Relaxed crystal structures

HgO2 (C2/m), relaxed in optB86b-vdW:
{"group": "C2/m", "cell": {"a": 5.947, "b": 4.224, "c": 4.687, "beta": 127.24}, "sites": [["Hg", "2a", 0, 0, 0], ["O", "4i", 0.4439, 0, 0.3097]]}

HgCdO2 (C2/m), relaxed in optB86b-vdW:
{"group": "C2/m", "cell": {"a": 6.052, "b": 3.469, "c": 6.228, "beta": 98.57}, "sites": [["Cd", "2a", 0, 0, 0], ["Hg", "2d", 0.5, 0, 0.5], ["O", "4i", 0.3631, 0, 0.188]]}

HgO (Fm-3m), relaxed in optB86b-vdW:
{"group": "Fm-3m", "cell": {"a": 4.876}, "sites": [["Hg", "4a", 0, 0, 0], ["O", "4b", 0.5, 0.5, 0.5]]}

HgPtO2 (C2/m), relaxed in optB86b-vdW:
{"group": "C2/m", "cell": {"a": 7.469, "b": 3.137, "c": 6.06, "beta": 121.66}, "sites": [["Pt", "2a", 0, 0, 0], ["Hg", "2d", 0, 0.5, 0.5], ["O", "4i", 0.1139, 0.5, 0.2509]]}

HgPtO2 (R-3m), relaxed in optB86b-vdW:
{"group": "R-3m", "cell": {"a": 3.168, "c": 22.542}, "sites": [["Hg", "3a", 0, 0, 0], ["Pt", "3b", 0, 0, 0.5], ["O", "6c", 0, 0, 0.1247]]}

HgO (F-43m), relaxed in optB86b-vdW:
{"group": "F-43m", "cell": {"a": 5.242}, "sites": [["Hg", "4a", 0, 0, 0], ["O", "4c", 0.25, 0.25, 0.25]]}

HgO (P3121), relaxed in optB86b-vdW:
{"group": "P3_121", "cell": {"a": 3.633, "c": 8.804}, "sites": [["Hg", "3a", 0.7625, 0, "1/3"], ["O", "3b", 0.4548, 0, "5/6"]]}

HgO (P63mc), relaxed in optB86b-vdW:
{"group": "P6_3mc", "cell": {"a": 3.822, "c": 5.562}, "sites": [["Hg", "2b", "1/3", "2/3", 0], ["O", "2b", "1/3", "2/3", 0.4345]]}

HgPtO (R3m), relaxed in optB86b-vdW:
{"group": "R3m", "cell": {"a": 3.071, "c": 16.351}, "sites": [["Hg", "3a", 0, 0, 0], ["Pt", "3a", 0, 0, 0.4689], ["O", "3a", 0, 0, 0.221]]}

HgZnO2 (P-4m2), relaxed in optB86b-vdW:
{"group": "P-4m2", "cell": {"a": 3.337, "c": 5.237}, "sites": [["Hg", "1a", 0, 0, 0], ["Zn", "1c", 0.5, 0.5, 0.5], ["O", "2g", 0, 0.5, 0.2967]]}

PbHgO2 (R-3m), relaxed in optB86b-vdW:
{"group": "R-3m", "cell": {"a": 3.835, "c": 19.575}, "sites": [["Hg", "3a", 0, 0, 0], ["Pb", "3b", 0, 0, 0.5], ["O", "6c", 0, 0, 0.1012]]}
